Relaxed point defects in CaPdO3 (P21/m)

Each is one defect in a periodic cell, named by the atoms that it adds and removes. Nearby atoms may have rearranged, and its site needn't be the most stable one. Unless it was free, the lattice is the bulk crystal's, which may come from another functional.

O in place of one Pd atom (Ca24O73Pd23, charge -4), loosely relaxed in r2SCAN:
120
Lattice="8.9065 -6.2545 0.0004 8.9065 6.2545 0.0004 -2.7254 0 12.1619" pbc="T T T"
O 7.778 -2.351 0.211
O 7.823 0.78 0.197
O 7.779 3.906 0.206
O 16.587 0.779 0.28
Ca 11.72 0.779 0.67
Ca 11.642 -2.538 0.778
Ca 11.631 4.093 0.793
O 5.145 -2.385 1.112
O 14.06 -2.323 1.097
O 5.202 0.775 1.107
O 14.036 0.779 1.07
Pd 8.541 -3.934 1.321
Pd 8.596 -0.791 1.292
Pd 8.594 2.35 1.291
Pd 8.539 5.492 1.32
O 9.46 -2.371 2.188
O 9.499 0.779 2.169
O 9.459 3.929 2.188
O 9.348 -5.476 2.28
O 12.062 -0.789 2.343
Pd 5.164 -3.919 2.403
Pd 5.166 -0.783 2.406
Pd 14.072 -0.785 2.395
Pd 5.168 2.336 2.396
O 12.061 2.343 2.352
O 3.195 -0.83 2.499
O 3.195 2.384 2.486
O 7.166 -3.908 2.73
O 7.202 -0.784 2.677
O 7.202 2.341 2.675
O 7.166 5.462 2.729
O 5.027 -2.363 3.633
O 5.015 0.779 3.609
O 13.884 0.774 3.625
O 5.025 3.918 3.621
Ca 2.492 0.781 3.971
Ca 11.457 -2.353 4.139
Ca 11.432 0.778 4.06
Ca 2.555 -2.344 4.155
Ca 8.004 0.781 4.229
Ca 8.005 -5.476 4.306
Ca 8.011 -2.349 4.256
Ca 8.017 3.909 4.255
O 9.724 -3.908 4.614
O 0.821 -0.787 4.615
O 9.734 -0.781 4.564
O 9.737 2.34 4.568
O 6.561 -0.787 5.534
O 6.563 2.351 5.526
O 6.542 -3.92 5.553
Pd 5.258 -2.348 5.604
O 3.991 -0.78 5.615
O 12.875 -0.79 5.615
O 15.45 -0.772 5.55
Pd 5.271 0.781 5.575
Pd 14.141 0.781 5.596
O 3.992 2.345 5.59
O 12.875 2.35 5.622
Pd 5.261 3.912 5.59
O 11.089 0.78 6.516
Pd 9.793 -3.892 6.623
O 2.175 -2.362 6.562
O 8.497 -2.325 6.63
O 11.074 -2.329 6.551
Pd 0.893 -0.803 6.626
Pd 9.798 -0.766 6.551
O 2.167 0.782 6.592
O 8.499 0.782 6.601
Pd 9.803 2.329 6.556
O 8.502 3.887 6.631
O 8.507 -5.476 6.687
O 5.364 0.788 7.519
O 5.305 -2.335 7.58
O 14.18 0.784 7.56
O 5.308 3.909 7.566
Ca 7.035 -3.895 7.913
Ca 7.056 -0.783 7.934
Ca 7.056 2.353 7.931
Ca 7.037 5.461 7.912
Ca 3.557 -0.803 8.022
Ca 3.541 2.406 7.951
Ca 12.509 -0.777 8.089
Ca 12.512 2.354 8.096
O 10.05 -0.759 8.506
O 10.059 2.322 8.51
O 10.001 -3.899 8.598
O 1.097 -0.797 8.599
O 7.475 -5.471 9.408
O 7.863 -2.359 9.493
O 3.893 0.848 9.484
O 7.889 0.784 9.476
O 7.871 3.926 9.492
O 2.996 -2.366 9.837
Pd 9.89 -2.309 9.786
O 11.899 -2.329 9.814
Pd 9.89 0.78 9.77
O 11.902 0.777 9.836
Pd 9.893 3.872 9.792
O 5.44 -3.87 10.036
O 5.653 -0.788 10.024
O 14.354 -0.823 10.039
O 5.671 2.364 10.029
Ca 0.548 0.779 10.242
O 2.728 0.714 10.324
Pd 6.294 -5.472 10.901
Pd 6.485 -2.364 10.896
Pd 6.532 0.783 10.9
Pd 6.497 3.929 10.899
O 9.91 -0.719 11.119
O 9.911 2.277 11.121
O 9.951 -3.558 11.276
O 1.026 -1.141 11.288
Ca 3.316 -3.914 11.491
Ca 12.221 -0.799 11.49
Ca 3.298 -0.881 11.644
Ca 3.321 2.396 11.56
O 7.191 -3.977 11.969
O 7.314 -0.813 12
O 7.32 2.372 12.005
O 7.193 5.547 11.974

O in place of one Pd atom (Ca24O73Pd23, charge -1, atomic moments summing to 0.9 μB), loosely relaxed in r2SCAN:
120
Lattice="8.9065 -6.2545 0.0004 8.9065 6.2545 0.0004 -2.7254 0 12.1619" pbc="T T T"
O 7.818 -5.472 0.236
O 7.809 -2.326 0.187
O 7.793 0.781 0.175
O 7.807 3.888 0.187
Ca 2.62 0.783 0.609
Ca 11.748 -2.319 0.706
Ca 11.717 0.783 0.701
Ca 11.744 3.887 0.703
O 5.19 -2.351 1.025
O 14.099 -2.339 1.026
O 5.129 0.782 1.016
O 14.058 0.783 1.031
Pd 8.614 -3.912 1.255
Pd 8.592 -0.775 1.299
Pd 8.592 2.338 1.298
Pd 8.613 5.476 1.253
O 9.508 -5.473 2.143
O 9.47 -2.315 2.211
O 9.484 0.782 2.191
O 9.471 3.879 2.208
O 3.172 -0.773 2.313
Pd 5.179 -0.775 2.34
O 12.088 -0.772 2.349
O 3.173 2.339 2.314
Pd 5.18 2.339 2.341
O 12.086 2.339 2.348
Pd 5.201 -3.913 2.355
Pd 14.109 -0.775 2.356
O 7.201 -3.925 2.648
O 16.109 -0.766 2.649
O 7.189 -0.768 2.67
O 7.19 2.332 2.67
O 5.028 -2.341 3.576
O 5.005 0.782 3.573
O 13.925 0.783 3.585
O 5.029 3.906 3.575
Ca 2.539 -2.347 4.081
Ca 11.445 -2.343 4.082
Ca 2.554 0.782 4.075
Ca 11.457 0.782 4.104
Ca 8.008 -5.472 4.216
Ca 8.004 -2.351 4.217
Ca 8.005 3.915 4.216
Ca 8.008 0.782 4.254
O 9.751 -3.913 4.611
O 0.844 -0.778 4.61
O 9.746 -0.78 4.618
O 9.746 2.344 4.618
O 6.551 -3.907 5.517
O 6.552 -0.781 5.531
O 15.458 -0.783 5.517
O 6.552 2.345 5.53
Pd 5.255 -2.34 5.56
O 3.975 -0.781 5.58
O 12.883 -0.781 5.581
Pd 5.258 0.782 5.565
Pd 14.164 0.782 5.567
O 3.976 2.345 5.58
O 12.883 2.346 5.581
Pd 5.255 3.905 5.56
O 8.5 -5.472 6.647
Pd 9.802 -3.911 6.586
O 2.175 -2.344 6.569
O 8.504 -2.347 6.626
O 11.081 -2.346 6.569
Pd 0.896 -0.779 6.585
Pd 9.799 -0.782 6.589
O 2.179 0.782 6.57
O 8.503 0.782 6.637
O 11.08 0.782 6.58
Pd 9.799 2.347 6.589
O 8.504 3.911 6.626
O 5.305 -2.336 7.538
O 5.314 0.782 7.54
O 14.222 0.783 7.549
O 5.305 3.899 7.537
Ca 7.017 -3.874 7.856
Ca 7.057 -0.775 7.93
Ca 7.057 2.338 7.929
Ca 7.015 5.437 7.858
Ca 12.497 -0.782 8.044
Ca 12.497 2.346 8.043
Ca 3.616 -0.783 8.05
Ca 3.616 2.347 8.05
O 10.052 -3.907 8.58
O 1.143 -0.781 8.579
O 10.059 -0.782 8.58
O 10.058 2.347 8.58
O 7.859 -5.475 9.476
O 7.901 -2.366 9.495
O 7.901 0.782 9.501
O 7.898 3.929 9.494
O 3.013 -2.348 9.837
Pd 9.908 -2.342 9.814
O 11.92 -2.344 9.837
Pd 1.026 0.784 9.821
O 3.016 0.781 9.832
Pd 9.912 0.783 9.814
O 11.921 0.783 9.824
Pd 9.907 3.907 9.814
O 5.602 -3.704 9.937
O 5.574 5.244 9.93
O 5.615 -0.754 9.981
O 5.613 2.312 9.98
O 6.877 -5.459 10.34
Pd 6.529 -2.327 10.901
Pd 6.515 0.78 10.891
Pd 6.522 3.887 10.897
O 1.037 -0.777 11.131
O 9.96 -0.777 11.135
O 1.038 2.343 11.13
O 9.96 2.342 11.135
Ca 3.466 -3.941 11.484
Ca 3.391 -0.792 11.488
Ca 12.371 -0.751 11.483
Ca 3.391 2.354 11.488
O 7.318 -0.765 12.011
O 7.318 2.329 12.01
O 7.358 -3.708 12.082
O 7.351 5.277 12.071

O in place of one Pd atom (Ca24O73Pd23, charge -3, atomic moments summing to 0.9 μB), loosely relaxed in r2SCAN:
120
Lattice="8.9065 -6.2545 0.0004 8.9065 6.2545 0.0004 -2.7254 0 12.1619" pbc="T T T"
O 7.784 -2.353 0.216
O 7.817 0.779 0.196
O 7.783 3.907 0.212
O 16.603 0.78 0.29
Ca 11.724 0.779 0.673
Ca 11.658 -2.529 0.772
Ca 11.651 4.085 0.781
O 5.154 -2.383 1.108
O 14.067 -2.321 1.098
O 5.19 0.776 1.104
O 14.042 0.779 1.067
Pd 8.552 -3.927 1.32
Pd 8.601 -0.793 1.295
Pd 8.599 2.351 1.294
Pd 8.551 5.485 1.319
O 9.479 -2.368 2.185
O 9.504 0.779 2.167
O 9.476 3.925 2.184
O 9.369 -5.476 2.26
O 12.072 -0.794 2.338
O 12.071 2.349 2.345
Pd 5.173 -3.919 2.396
Pd 5.169 -0.781 2.403
Pd 14.081 -0.782 2.392
Pd 5.17 2.336 2.396
O 3.199 -0.824 2.477
O 3.199 2.378 2.468
O 7.18 -3.912 2.723
O 7.209 -0.786 2.678
O 7.209 2.343 2.678
O 7.18 5.467 2.722
O 5.035 -2.362 3.625
O 5.029 0.779 3.61
O 13.885 0.776 3.613
O 5.033 3.918 3.616
Ca 2.492 0.78 3.98
Ca 11.456 -2.352 4.144
Ca 11.432 0.778 4.068
Ca 2.554 -2.345 4.156
Ca 8.005 0.78 4.236
Ca 8.012 -5.476 4.303
Ca 8.016 -2.35 4.26
Ca 8.021 3.909 4.259
O 9.729 -3.91 4.625
O 0.827 -0.787 4.625
O 9.737 -0.78 4.576
O 9.74 2.34 4.579
O 6.539 -3.919 5.539
O 6.555 -0.784 5.541
O 15.447 -0.773 5.537
O 6.558 2.348 5.536
Pd 5.257 -2.349 5.593
O 3.985 -0.782 5.598
O 12.872 -0.79 5.604
Pd 5.265 0.781 5.578
Pd 14.139 0.781 5.584
O 3.988 2.346 5.577
O 12.872 2.35 5.609
Pd 5.26 3.913 5.582
O 11.082 0.779 6.531
Pd 9.793 -3.891 6.63
O 2.175 -2.362 6.576
O 8.493 -2.329 6.638
O 11.075 -2.329 6.566
Pd 0.892 -0.803 6.632
Pd 9.796 -0.771 6.561
O 2.165 0.782 6.604
O 8.498 0.781 6.61
Pd 9.799 2.332 6.564
O 8.498 3.891 6.638
O 8.507 -5.475 6.688
O 5.326 0.787 7.54
O 14.168 0.784 7.545
O 5.295 -2.333 7.571
O 5.299 3.904 7.561
Ca 7.018 -3.892 7.887
Ca 7.057 -0.785 7.937
Ca 3.544 2.408 7.918
Ca 7.058 2.351 7.934
Ca 7.024 5.457 7.888
Ca 3.554 -0.816 7.966
Ca 12.501 -0.774 8.083
Ca 12.499 2.348 8.085
O 10.042 -0.762 8.518
O 10.044 2.323 8.521
O 10.022 -3.915 8.608
O 1.111 -0.781 8.609
O 7.427 -5.471 9.373
O 7.866 -2.377 9.501
O 7.887 0.782 9.483
O 7.869 3.94 9.501
O 3.807 0.842 9.589
O 11.914 -2.36 9.828
O 3.008 -2.33 9.838
Pd 9.904 -2.325 9.787
Pd 9.885 0.78 9.778
O 11.896 0.779 9.837
Pd 9.904 3.884 9.793
O 5.426 -3.86 10.048
O 5.656 -0.786 10.013
O 14.336 -0.833 10.05
O 5.671 2.355 10.014
O 2.656 0.729 10.313
Ca 0.446 0.78 10.272
Pd 6.278 -5.473 10.883
Pd 6.48 -2.363 10.894
Pd 6.535 0.781 10.903
Pd 6.487 3.926 10.897
O 9.912 -0.732 11.122
O 9.913 2.289 11.125
O 9.999 -3.593 11.259
O 1.078 -1.106 11.265
Ca 3.317 -3.915 11.487
Ca 12.223 -0.789 11.489
Ca 3.341 2.42 11.642
Ca 3.333 -0.885 11.691
O 7.199 -3.97 11.94
O 7.2 5.535 11.943
O 7.315 -0.814 11.998
O 7.318 2.373 12.001

Ca in place of one O atom (Ca25O71Pd24, charge +2, atomic moments summing to 1.8 μB), loosely relaxed in r2SCAN:
120
Lattice="8.9065 -6.2545 0.0004 8.9065 6.2545 0.0004 -2.7254 0 12.1619" pbc="T T T"
O 7.796 -2.33 0.202
O 7.819 0.782 0.202
O 7.794 3.939 0.174
O 16.547 0.785 0.388
Ca 11.712 -2.342 0.693
Ca 2.809 0.804 0.744
Ca 11.701 0.786 0.696
Ca 11.715 3.916 0.723
O 5.167 -2.35 1.036
O 14.079 -2.337 1.034
O 5.177 0.776 1.019
O 14.061 0.789 1.052
Pd 8.549 -3.894 1.347
Pd 8.59 -0.776 1.304
Pd 8.586 2.353 1.295
Pd 8.559 5.488 1.323
O 9.438 -5.466 2.229
O 9.48 -2.345 2.189
O 9.481 0.796 2.182
O 9.489 3.927 2.158
O 3.172 -0.774 2.335
O 12.074 -0.782 2.313
O 3.171 2.345 2.331
Pd 5.184 2.337 2.34
O 12.069 2.356 2.323
Pd 5.17 -3.899 2.365
Pd 5.187 -0.779 2.35
Pd 14.078 -0.781 2.356
O 7.166 -3.898 2.723
O 7.193 -0.783 2.675
O 7.191 2.352 2.665
O 7.185 5.458 2.694
O 4.958 3.892 3.544
O 4.992 -2.337 3.581
O 5.011 0.779 3.57
O 13.855 0.792 3.567
Ca 11.407 -2.354 4.085
Ca 2.542 -2.339 4.11
Ca 2.549 0.777 4.144
Ca 11.422 0.775 4.089
Ca 8.033 3.892 4.242
Ca 8.01 -5.471 4.276
Ca 8.001 -2.34 4.275
Ca 7.999 0.78 4.252
O 9.731 -0.785 4.612
O 9.749 2.341 4.621
O 9.719 -3.937 4.67
O 0.826 -0.772 4.669
O 15.391 -0.795 5.303
O 6.53 -3.927 5.492
O 6.56 -0.792 5.52
O 12.841 -0.797 5.548
Pd 14.116 0.787 5.518
O 6.543 2.348 5.486
Pd 5.207 3.872 5.493
Pd 5.253 -2.343 5.555
O 3.987 -0.782 5.583
Pd 5.271 0.769 5.553
O 3.965 2.312 5.568
O 12.868 2.352 5.593
O 11.072 -2.365 6.542
Pd 9.81 -3.914 6.641
O 2.194 -2.347 6.565
Pd 0.927 -0.798 6.643
Pd 9.805 -0.789 6.582
O 2.186 0.774 6.626
O 8.521 0.78 6.64
O 11.085 0.771 6.559
Pd 9.82 2.336 6.587
O 8.511 -2.36 6.659
O 8.523 3.899 6.656
O -0.419 0.746 6.903
Ca 6.867 5.357 7.432
O 5.323 -2.345 7.531
O 5.355 0.762 7.523
O 14.223 0.767 7.513
O 5.268 3.859 7.48
Ca 6.988 -3.855 7.802
Ca 7.095 -0.796 7.922
Ca 7.063 2.293 7.881
Ca 3.681 -0.79 8.037
Ca 3.659 2.329 8.022
Ca 12.495 -0.794 8.071
Ca 12.538 2.33 8.056
O 10.159 -3.851 8.612
O 1.174 -0.775 8.633
O 10.061 -0.783 8.577
O 10.134 2.308 8.576
O 7.907 -2.45 9.509
O 7.907 0.764 9.496
O 7.923 3.772 9.493
O 3.061 -2.351 9.846
Pd 9.924 -2.315 9.832
Ca -0.768 -0.396 9.76
O 3.415 0.765 9.821
Pd 9.914 0.766 9.817
Pd 10.005 3.837 9.817
O 5.758 5.497 9.826
O 5.572 -3.832 9.948
O 11.932 -2.32 9.859
O 11.928 0.77 9.862
Pd 1.321 0.907 9.866
O 5.659 -0.785 9.988
O 5.624 2.33 10.003
Pd 6.31 -5.358 10.923
Pd 6.512 -2.331 10.89
Pd 6.528 0.774 10.888
Pd 6.484 3.882 10.881
O 1.055 -0.769 11.142
O 9.902 -0.767 11.15
O 9.958 2.316 11.142
O 1.09 2.396 11.18
Ca 3.372 -3.903 11.509
Ca 3.433 -0.784 11.518
Ca 12.222 -0.783 11.521
Ca 3.462 2.367 11.494
O -1.645 -0.706 11.935
O 7.241 -3.91 12.02
O 7.305 -0.783 11.998
O 7.288 2.356 11.991

Ca in place of one O atom (Ca25O71Pd24, charge +4), loosely relaxed in r2SCAN:
120
Lattice="8.9065 -6.2545 0.0004 8.9065 6.2545 0.0004 -2.7254 0 12.1619" pbc="T T T"
O 7.769 0.777 0.088
O 7.805 -5.474 0.189
O 7.811 -2.359 0.187
O 7.81 3.92 0.187
Ca 11.709 -2.332 0.722
Ca 2.781 0.78 0.743
Ca 11.788 0.78 0.705
Ca 11.707 3.892 0.72
O 14.116 0.78 1.035
O 5.145 -2.377 1.084
O 14.053 -2.318 1.083
O 5.155 0.781 1.078
Pd 8.584 -3.911 1.301
Pd 8.579 -0.783 1.283
Pd 8.578 2.342 1.282
Pd 8.583 5.471 1.301
O 9.481 -5.475 2.18
O 9.471 -2.335 2.178
O 9.456 0.78 2.163
O 9.471 3.894 2.177
O 3.167 -0.792 2.348
O 12.102 -0.766 2.342
O 12.101 2.326 2.341
O 3.169 2.353 2.348
Pd 5.202 -3.933 2.372
Pd 5.173 -0.8 2.404
Pd 14.109 -0.762 2.372
Pd 5.174 2.36 2.403
O 7.202 -3.905 2.677
O 7.185 -0.783 2.664
O 7.185 2.343 2.664
O 7.202 5.465 2.677
O 5.009 -2.377 3.59
O 5.02 0.781 3.603
O 13.951 0.779 3.601
O 5.011 3.937 3.59
Ca 2.513 -2.367 4.076
Ca 11.421 -2.328 4.079
Ca 2.496 0.78 4.08
Ca 11.452 0.78 4.119
Ca 7.976 -5.474 4.242
Ca 7.997 -2.332 4.25
Ca 7.998 0.78 4.256
Ca 7.995 3.892 4.25
O 9.702 -3.906 4.617
O 0.794 -0.788 4.615
O 9.719 -0.763 4.622
O 9.717 2.323 4.622
O 3.965 -0.799 5.424
O 3.964 2.359 5.431
O 6.544 -3.906 5.541
Pd 5.261 -2.361 5.546
O 6.523 -0.764 5.544
Pd 5.222 0.781 5.545
O 6.523 2.325 5.546
Pd 5.26 3.921 5.548
O 6.544 5.467 5.541
O 12.888 -0.779 5.594
Pd 14.167 0.78 5.588
O 12.888 2.339 5.593
O 2.101 -2.37 6.496
O 11.011 -2.324 6.5
O 8.458 -5.473 6.636
Pd 9.734 -3.908 6.575
O 8.47 -2.335 6.639
Pd 0.824 -0.785 6.573
Pd 9.775 -0.77 6.59
O 2.12 0.78 6.558
O 11.065 0.781 6.58
Pd 9.773 2.331 6.59
O 8.467 3.895 6.638
O 8.49 0.78 6.677
O 5.293 -2.333 7.531
O 5.294 3.896 7.532
Ca 3.448 -1 7.578
O 5.113 0.779 7.59
O 14.214 0.781 7.563
Ca 3.454 2.563 7.593
Ca 7.011 -3.888 7.893
Ca 7.079 -0.798 7.901
Ca 7.075 2.357 7.903
Ca 7.011 5.447 7.893
Ca 12.53 -0.751 8.061
Ca 12.53 2.315 8.058
O 10.06 -3.956 8.574
O 10.117 -0.809 8.583
O 1.152 -0.733 8.572
O 10.119 2.375 8.583
O 7.781 -5.475 9.447
O 7.922 -2.365 9.504
O 7.972 0.783 9.503
O 7.919 3.922 9.504
Ca 4.333 0.761 9.568
O 11.951 -2.555 9.849
Pd 9.928 -2.384 9.807
O 3.046 -2.123 9.85
Pd 0.827 0.783 9.822
Pd 9.948 0.784 9.798
O 11.958 0.783 9.824
Pd 9.927 3.95 9.807
O 5.606 -3.896 10.02
O 5.752 -0.767 10.021
O 5.735 2.321 10.024
O 5.604 5.457 10.02
Pd 6.489 -5.475 10.894
Pd 6.552 -2.367 10.908
Pd 6.663 0.78 10.943
Pd 6.546 3.924 10.905
O 9.973 -0.809 11.11
O 1.021 -0.74 11.139
O 1.024 2.306 11.139
O 9.974 2.376 11.11
Ca 3.413 -3.91 11.433
Ca 12.317 -0.777 11.436
Ca 3.271 -0.931 11.844
Ca 3.277 2.495 11.833
O 7.3 -3.918 11.976
O 7.347 -0.799 12.03
O 7.344 2.359 12.028
O 7.297 5.474 11.973

Ca in place of one O atom (Ca25O71Pd24, charge -2), loosely relaxed in r2SCAN:
120
Lattice="8.9065 -6.2545 0.0004 8.9065 6.2545 0.0004 -2.7254 0 12.1619" pbc="T T T"
O 7.788 -5.474 0.155
O 7.835 -2.327 0.177
O 7.859 0.78 0.189
O 7.835 3.887 0.178
Ca 2.951 0.78 0.63
Ca 11.749 -2.362 0.717
Ca 11.757 0.78 0.664
Ca 11.748 3.922 0.718
O 5.102 -2.654 0.782
O 14.009 -2.041 0.782
O 5.293 0.78 1.009
O 14.068 0.779 1.001
Pd 8.571 -3.893 1.249
Pd 8.657 -0.775 1.284
Pd 8.657 2.334 1.285
Pd 8.572 5.454 1.251
O 9.341 -5.474 2.156
O 9.514 -2.369 2.162
O 9.57 0.779 2.165
O 9.515 3.928 2.161
Pd 5.188 -3.927 2.314
Pd 5.355 -0.82 2.282
O 12.08 -0.774 2.349
Pd 14.094 -0.769 2.315
Pd 5.354 2.379 2.284
O 3.222 -0.719 2.392
O 3.221 2.277 2.393
O 12.08 2.332 2.35
O 7.179 -3.861 2.618
O 7.179 5.421 2.618
O 7.294 -0.741 2.68
O 7.294 2.301 2.681
O 5.112 -2.356 3.552
O 14.087 0.78 3.626
O 5.111 3.915 3.553
Ca 1.753 0.781 3.847
Ca 4.169 0.778 3.816
Ca 2.591 -2.353 4.124
Ca 11.497 -2.342 4.124
Ca 11.477 0.779 4.08
Ca 7.694 -5.474 4.224
Ca 7.965 -2.312 4.244
Ca 7.966 3.872 4.243
Ca 8.077 0.78 4.27
O 9.579 -3.826 4.624
O 0.673 -0.867 4.623
O 9.774 -0.792 4.586
O 9.774 2.352 4.586
O 6.533 -3.935 5.573
Pd 5.296 -2.35 5.579
O 6.672 -0.83 5.584
O 12.869 -0.81 5.581
O 15.439 -0.76 5.574
O 4.093 -0.745 5.607
Pd 14.118 0.78 5.614
O 4.093 2.305 5.607
O 6.671 2.391 5.584
O 12.869 2.37 5.58
Pd 5.296 3.91 5.579
Pd 5.475 0.78 5.831
O 2.148 0.78 6.416
O 11.075 -2.373 6.536
O 2.167 -2.321 6.536
O 11.086 0.781 6.542
O 8.475 -5.474 6.63
Pd 9.772 -3.916 6.584
Pd 0.865 -0.778 6.583
Pd 9.807 -0.797 6.567
O 8.527 0.78 6.644
Pd 9.807 2.357 6.567
O 8.506 -2.352 6.666
O 8.505 3.913 6.666
O 5.317 -2.344 7.561
O 14.184 0.781 7.591
O 5.316 3.905 7.562
Ca 7.036 -3.915 7.939
Ca 7.035 5.476 7.94
Ca 7.067 -0.79 7.979
Ca 12.497 -0.793 8.03
O 5.32 0.781 8.012
Ca 7.067 2.351 7.98
Ca 12.497 2.355 8.03
Ca 3.637 -0.773 8.078
Ca 3.637 2.335 8.079
O 10.054 -0.812 8.537
O 10.053 2.373 8.537
O 10.097 -3.935 8.554
O 1.191 -0.758 8.553
O 7.907 -2.37 9.486
O -1.011 0.78 9.486
O 7.909 0.78 9.48
O 7.907 3.931 9.487
Pd 9.891 0.78 9.75
O 11.9 0.781 9.744
Pd 9.91 -2.352 9.779
O 11.924 -2.357 9.8
O 3.018 -2.336 9.799
Pd 1 0.78 9.803
Pd 9.91 3.914 9.78
O 2.996 0.781 9.865
O 5.623 -3.928 10.003
O 5.639 -0.773 10.003
O 5.639 2.334 10.004
O 5.624 5.491 10.003
Pd 6.531 -5.473 10.893
Pd 6.545 -2.352 10.89
Pd 6.546 0.78 10.885
Pd 6.545 3.913 10.891
O 1.027 -0.787 11.126
O 9.932 -0.766 11.056
O 1.026 2.348 11.126
O 9.932 2.327 11.056
Ca 3.403 -3.94 11.394
Ca 12.309 -0.753 11.395
Ca 3.378 -0.808 11.503
Ca 3.377 2.37 11.506
O 7.348 -3.973 12.032
O 7.363 -0.773 11.977
O -1.559 -0.721 12.031
O 7.363 2.332 11.978

Ca in place of one O atom (Ca25O71Pd24, charge +1, atomic moments summing to 0.9 μB), loosely relaxed in r2SCAN:
120
Lattice="8.9065 -6.2545 0.0004 8.9065 6.2545 0.0004 -2.7254 0 12.1619" pbc="T T T"
O 7.799 -2.33 0.2
O 7.812 0.782 0.194
O 7.796 3.94 0.167
O 16.498 0.789 0.476
Ca 11.693 -2.343 0.695
Ca 2.786 0.805 0.728
Ca 11.673 0.788 0.705
Ca 11.699 3.917 0.724
O 5.158 -2.351 1.034
O 14.068 -2.334 1.033
O 5.168 0.776 1.015
O 13.967 0.789 1.051
Pd 8.547 -3.909 1.338
Pd 8.591 -0.779 1.302
Pd 8.585 2.356 1.292
Pd 8.554 5.502 1.314
O 9.439 -5.466 2.231
O 9.494 -2.333 2.186
O 9.473 0.797 2.186
O 9.502 3.914 2.155
O 3.168 -0.77 2.332
Pd 5.183 -0.78 2.347
O 12.058 -0.786 2.323
O 3.166 2.341 2.329
Pd 5.178 2.338 2.337
O 12.054 2.363 2.332
Pd 5.158 -3.902 2.36
Pd 14.064 -0.775 2.353
O 7.162 -3.889 2.721
O 7.191 -0.782 2.672
O 7.188 2.352 2.662
O 7.179 5.451 2.688
O 4.957 3.891 3.542
O 4.994 -2.336 3.581
O 5.009 0.779 3.568
O 13.849 0.794 3.566
Ca 11.397 -2.353 4.073
Ca 2.536 -2.339 4.101
Ca 2.542 0.778 4.135
Ca 11.419 0.775 4.089
Ca 7.997 0.781 4.247
Ca 8.034 3.896 4.227
Ca 7.998 -5.47 4.26
Ca 8 -2.342 4.263
O 9.727 -0.784 4.617
O 9.746 2.341 4.626
O 9.714 -3.938 4.672
O 0.822 -0.77 4.669
O 15.389 -0.797 5.307
O 6.531 -3.928 5.51
O 6.562 -0.79 5.518
O 12.837 -0.8 5.545
Pd 14.113 0.788 5.518
O 6.544 2.347 5.485
Pd 5.205 3.87 5.489
Pd 5.255 -2.342 5.556
O 3.985 -0.782 5.581
Pd 5.269 0.768 5.551
O 3.962 2.31 5.566
O 12.868 2.355 5.595
O 11.071 -2.365 6.542
Pd 9.806 -3.914 6.643
O 2.196 -2.347 6.564
Pd 0.927 -0.797 6.644
Pd 9.805 -0.789 6.585
O 2.186 0.776 6.624
O 8.522 0.782 6.642
O 11.087 0.771 6.561
Pd 9.823 2.337 6.591
O 8.507 -2.36 6.661
O 8.523 3.901 6.656
O -0.419 0.745 6.899
Ca 6.86 5.361 7.443
O 5.328 -2.343 7.528
O 5.354 0.762 7.52
O 14.214 0.764 7.508
O 5.267 3.854 7.473
Ca 6.981 -3.87 7.861
Ca 7.096 -0.799 7.924
Ca 7.064 2.292 7.885
Ca 3.686 -0.792 8.045
Ca 3.661 2.329 8.029
Ca 12.506 -0.796 8.089
Ca 12.554 2.333 8.074
O 10.171 -3.847 8.614
O 1.205 -0.777 8.632
O 10.071 -0.782 8.579
O 10.148 2.307 8.578
O 7.917 -2.423 9.506
O 7.912 0.762 9.498
O 7.939 3.743 9.498
Ca -0.756 -0.414 9.745
Pd 9.932 -2.309 9.838
O 3.416 0.768 9.822
Pd 9.922 0.766 9.823
Pd 10.018 3.833 9.823
O 5.794 5.474 9.773
O 5.577 -3.811 9.916
O 3.074 -2.357 9.855
O 11.941 -2.309 9.873
O 11.934 0.767 9.865
Pd 1.32 0.909 9.87
O 5.659 -0.783 9.983
O 5.625 2.329 9.995
Pd 6.379 -5.359 10.848
Pd 6.512 -2.335 10.884
Pd 6.526 0.773 10.887
Pd 6.489 3.885 10.873
O 1.064 -0.77 11.146
O 9.976 2.315 11.147
O 9.911 -0.765 11.155
O 1.095 2.401 11.184
Ca 3.421 -3.929 11.528
Ca 3.437 -0.788 11.518
Ca 3.465 2.373 11.495
Ca 12.25 -0.755 11.557
O -1.646 -0.71 11.929
O 7.238 -3.91 12.014
O 7.304 -0.776 12.002
O 7.287 2.351 11.993
